Relaxed structures: I-42d ZnSnP2(100) on I-4 Cu2ZnSnS4(100)

1 cell of ZnSnP2(100) on 1 of Cu2ZnSnS4(100), with [010] along [010]; the film is strained by −4.2% and −4.6% in the plane and +4.4% along its normal. The learned potential PET-MAD placed the film on the substrate, for up to three pairs of terminations. DFT then relaxed up to 6 Å on each side of the interface, with the rest of the substrate held and the rest of the film rigid, and the same atoms of each slab alone.

The interface (18 Cu, 32 P, 36 S, 25 Sn and 25 Zn atoms), relaxed in r2SCAN+rVV10:
136
Lattice="5.3958 0 0 0 10.7689 0 0 0 61.44" pbc="T T F"
S 1.843 4.797 6.775
S 3.369 6.274 6.879
Sn 2.123 8.341 7.989
Zn 5.387 5.524 8.165
Cu 2.264 3.329 8.364
Cu 0.347 10.395 8.754
S 1.499 1.409 9.297
S 4.068 4.079 9.45
S 4.008 9.297 9.462
S 1.252 6.74 9.673
Cu 2.706 5.37 10.768
Zn 2.773 10.751 10.761
Sn 0.036 2.68 10.852
Cu 5.345 8.118 10.915
S 4.066 6.667 12.12
S 1.294 9.521 12.13
S 4.011 1.289 12.246
S 1.458 4.083 12.229
Cu 0 0 13.525
Cu 2.698 2.692 13.525
Zn 0 5.385 13.525
Sn 2.698 8.077 13.525
S 1.393 1.3 14.796
S 3.968 4.085 14.83
S 4.125 9.469 14.918
S 1.305 6.684 14.953
Zn 2.698 0 16.223
Sn 0 2.692 16.223
Cu 2.698 5.385 16.223
Cu 0 8.077 16.223
S 4.091 6.684 17.494
S 1.27 9.469 17.528
S 1.428 4.085 17.616
S 4.003 1.3 17.651
Cu 0 0 18.921
Cu 2.698 2.692 18.921
Zn 0 5.385 18.921
Sn 2.698 8.077 18.921
S 1.393 1.3 20.191
S 3.968 4.085 20.226
S 1.305 6.684 20.348
S 4.125 9.469 20.314
Zn 2.698 0 21.619
Sn 0 2.692 21.619
Cu 2.698 5.385 21.619
Cu 0 8.077 21.619
S 4.091 6.684 22.889
S 1.27 9.469 22.924
S 4.003 1.3 23.046
S 1.428 4.085 23.012
Cu 0 0 24.317
Cu 2.698 2.692 24.317
Zn 0 5.385 24.317
Sn 2.698 8.077 24.317
S 1.401 1.294 25.582
S 3.968 4.085 25.62
S 1.301 6.682 25.74
S 4.128 9.466 25.712
Sn 0.009 2.691 27.004
Cu 2.685 5.379 27.003
Cu 5.372 8.049 27.013
Zn 2.698 10.764 27.025
S 4.061 6.67 28.297
S 1.268 9.431 28.303
S 4.002 1.324 28.438
S 1.423 4.097 28.411
Cu 0.023 0.023 29.727
Zn 5.352 5.352 29.702
Sn 2.742 8.13 29.742
Cu 2.716 2.717 29.754
P 1.362 1.377 30.892
S 3.989 4.094 31.098
S 1.294 6.649 31.149
P 4.262 9.489 31.11
Sn 2.659 0.028 32.521
Sn 0.025 2.638 32.536
Zn 2.694 5.373 32.581
Zn 5.383 8.075 32.581
P 4.04 6.726 33.905
P 1.461 4.035 34.01
P 1.211 9.426 34.018
P 4.018 1.357 34.13
Zn 5.382 0.019 35.467
Zn 2.683 2.688 35.483
Sn 5.384 5.369 35.492
Sn 2.693 8.101 35.488
P 1.336 1.348 36.838
P 3.887 4.038 36.955
P 4.192 9.432 36.953
P 1.342 6.734 37.06
Sn 5.387 2.707 38.42
Zn 2.689 5.396 38.418
Zn 5.386 8.069 38.419
Sn 2.689 10.762 38.421
P 4.037 6.732 39.777
P 1.481 4.043 39.888
P 1.199 9.424 39.887
P 4.04 1.35 39.999
Zn 5.387 0.012 41.357
Zn 2.688 2.684 41.358
Sn 5.386 5.378 41.359
Sn 2.689 8.091 41.359
P 1.339 1.348 42.715
P 3.897 4.039 42.825
P 4.179 9.427 42.826
P 1.342 6.734 42.937
Sn 5.387 2.707 44.297
Zn 2.689 5.396 44.295
Zn 5.386 8.069 44.296
Sn 2.689 10.762 44.297
P 4.037 6.732 45.654
P 1.481 4.043 45.765
P 1.199 9.424 45.764
P 4.04 1.35 45.875
Zn 5.387 0.012 47.233
Zn 2.688 2.684 47.234
Sn 5.386 5.378 47.236
Sn 2.689 8.091 47.235
P 1.339 1.348 48.592
P 3.897 4.039 48.702
P 4.179 9.427 48.703
P 1.342 6.734 48.814
Zn 0.018 8.062 50.136
Sn 5.362 2.674 50.17
Zn 2.692 5.401 50.191
Sn 2.645 10.761 50.201
P 4.093 6.755 51.453
P 1.387 4.052 51.605
P 1.315 9.266 51.678
P 3.996 1.371 51.851
Zn 4.909 10.195 52.713
Zn 2.99 3.186 52.983
Sn 0.089 5.543 53.147
Sn 3.109 8.243 53.204
P 3.581 4.678 54.644
P 2.075 6.313 54.668

The strained slab of I-42d ZnSnP2(100) alone (32 P, 16 Sn and 16 Zn atoms), relaxed in r2SCAN+rVV10:
64
Lattice="5.3958 0 0 0 10.7689 0 0 0 38.4" pbc="T T F"
P 0.619 0.946 7.377
P 4.508 10.073 7.395
Sn 4.98 2.862 8.841
Sn 2.598 0.16 8.906
Zn 5.065 8.59 9.078
Zn 3.184 4.802 9.3
P 4.076 6.76 10.147
P 1.387 3.873 10.338
P 1.299 9.433 10.423
P 3.971 1.391 10.59
Zn 5.377 0.017 11.813
Sn 0.061 5.393 11.788
Zn 2.641 2.686 11.93
Sn 2.723 8.045 11.859
P 1.305 1.328 13.229
P 3.916 4.088 13.292
P 4.201 9.419 13.312
P 1.337 6.73 13.426
Sn 5.383 2.703 14.786
Zn 2.685 5.392 14.784
Zn 5.382 8.065 14.785
Sn 2.684 10.758 14.787
P 4.033 6.728 16.143
P 1.477 4.039 16.254
P 1.195 9.42 16.253
P 4.035 1.345 16.365
Zn 5.383 0.007 17.723
Zn 2.684 2.68 17.724
Sn 5.382 5.373 17.725
Sn 2.685 8.087 17.725
P 1.335 1.343 19.081
P 3.893 4.035 19.191
P 4.174 9.423 19.192
P 1.337 6.73 19.303
Sn 5.383 2.703 20.663
Zn 2.685 5.392 20.661
Zn 5.382 8.065 20.662
Sn 2.684 10.758 20.664
P 4.033 6.728 22.02
P 1.477 4.039 22.131
P 1.195 9.42 22.13
P 4.035 1.345 22.241
Zn 5.383 0.007 23.6
Zn 2.684 2.68 23.6
Sn 5.382 5.373 23.602
Sn 2.685 8.087 23.601
P 1.335 1.343 24.958
P 3.893 4.035 25.068
P 4.174 9.423 25.069
P 1.337 6.73 25.18
Sn 5.358 2.67 26.536
Zn 0.013 8.058 26.502
Zn 2.688 5.397 26.557
Sn 2.64 10.757 26.567
P 4.089 6.751 27.82
P 1.383 4.048 27.971
P 1.311 9.262 28.044
P 3.992 1.367 28.217
Zn 4.905 10.191 29.079
Zn 2.985 3.181 29.349
Sn 0.084 5.538 29.513
Sn 3.105 8.239 29.57
P 3.577 4.674 31.01
P 2.071 6.309 31.034

The interface (18 Cu, 32 P, 36 S, 25 Sn and 25 Zn atoms), relaxed in r2SCAN+rVV10:
136
Lattice="5.3958 0 0 0 10.7689 0 0 0 61.44" pbc="T T F"
S 1.429 9.623 6.633
S 3.938 6.584 6.698
Sn 2.661 8.156 7.947
Cu 0.255 10.191 8.34
Zn 5.148 5.97 8.398
Cu 2.686 2.675 9.165
S 1.24 1.166 9.491
S 4.138 4.163 9.543
S 1.423 6.748 9.641
S 4.058 9.38 9.622
Cu 2.729 5.372 10.918
Cu 0.019 8.05 10.902
Zn 2.709 10.719 10.916
Sn 0.029 2.676 11.007
S 4.102 6.687 12.218
S 1.262 9.462 12.256
S 3.975 1.28 12.381
S 1.463 4.11 12.352
Cu 0 0 13.644
Cu 2.698 2.692 13.644
Zn 0 5.385 13.644
Sn 2.698 8.077 13.644
S 1.393 1.3 14.915
S 3.968 4.085 14.949
S 4.125 9.469 15.037
S 1.305 6.684 15.072
Zn 2.698 0 16.342
Sn 0 2.692 16.342
Cu 2.698 5.385 16.342
Cu 0 8.077 16.342
S 4.091 6.684 17.613
S 1.27 9.469 17.647
S 1.428 4.085 17.735
S 4.003 1.3 17.77
Cu 0 0 19.04
Cu 2.698 2.692 19.04
Zn 0 5.385 19.04
Sn 2.698 8.077 19.04
S 1.393 1.3 20.311
S 3.968 4.085 20.345
S 4.125 9.469 20.433
S 1.305 6.684 20.468
Zn 2.698 0 21.738
Sn 0 2.692 21.738
Cu 2.698 5.385 21.738
Cu 0 8.077 21.738
S 4.091 6.684 23.008
S 1.27 9.469 23.043
S 1.428 4.085 23.131
S 4.003 1.3 23.165
Cu 0 0 24.436
Cu 2.698 2.692 24.436
Zn 0 5.385 24.436
Sn 2.698 8.077 24.436
S 1.388 1.302 25.702
S 3.968 4.083 25.741
S 4.122 9.476 25.828
S 1.311 6.682 25.863
Zn 2.698 0.017 27.128
Sn 0.008 2.701 27.149
Cu 2.719 5.396 27.14
Cu 0.006 8.082 27.112
S 4.113 6.702 28.402
S 1.264 9.46 28.445
S 1.441 4.104 28.522
S 3.987 1.309 28.562
Sn 2.696 8.061 29.811
Cu 0.007 0.026 29.852
Cu 2.694 2.707 29.904
Zn 5.331 5.289 29.872
P 1.325 1.357 31.037
P 3.897 4.109 31.169
S 1.268 6.716 31.281
S 4.146 9.465 31.251
Sn 5.378 2.769 32.601
Sn 2.62 0.164 32.737
Zn 2.733 5.352 32.699
Zn 0.019 8.08 32.752
P 4.022 6.755 34.04
P 1.469 4.057 34.151
P 1.226 9.457 34.158
P 4.099 1.401 34.27
Zn 5.394 0.043 35.63
Zn 2.698 2.713 35.607
Sn 5.392 5.388 35.617
Sn 2.704 8.119 35.641
P 1.351 1.381 36.978
P 3.888 4.068 37.093
P 4.194 9.461 37.097
P 1.338 6.76 37.2
Sn 2.688 0.018 38.56
Sn 5.387 2.732 38.561
Zn 2.689 5.425 38.559
Zn 5.386 8.098 38.558
P 4.038 6.762 39.917
P 1.48 4.07 40.027
P 1.199 9.451 40.028
P 4.036 1.375 40.138
Zn 5.387 0.04 41.497
Zn 2.688 2.713 41.496
Sn 5.386 5.403 41.498
Sn 2.689 8.116 41.499
P 1.341 1.377 42.855
P 3.897 4.066 42.966
P 4.178 9.454 42.965
P 1.338 6.76 43.077
Sn 2.688 0.018 44.437
Sn 5.387 2.732 44.437
Zn 2.689 5.425 44.436
Zn 5.386 8.098 44.435
P 4.038 6.762 45.794
P 1.48 4.07 45.903
P 1.199 9.451 45.905
P 4.036 1.375 46.015
Zn 5.387 0.04 47.374
Zn 2.688 2.713 47.373
Sn 5.386 5.403 47.375
Sn 2.689 8.116 47.376
P 1.341 1.377 48.732
P 3.897 4.066 48.843
P 4.178 9.454 48.842
P 1.338 6.76 48.953
Sn 2.713 0.051 50.309
Sn 0.035 2.733 50.341
Zn 2.662 5.432 50.276
Zn 5.384 8.093 50.33
P 3.982 6.739 51.593
P 1.293 9.442 51.745
P 1.364 4.227 51.818
P 4.079 1.354 51.99
Zn 3.166 3.299 52.853
Zn 5.086 10.308 53.122
Sn 4.966 5.251 53.344
Sn 2.591 7.951 53.287
P 0.605 7.181 54.808
P 4.494 8.816 54.784
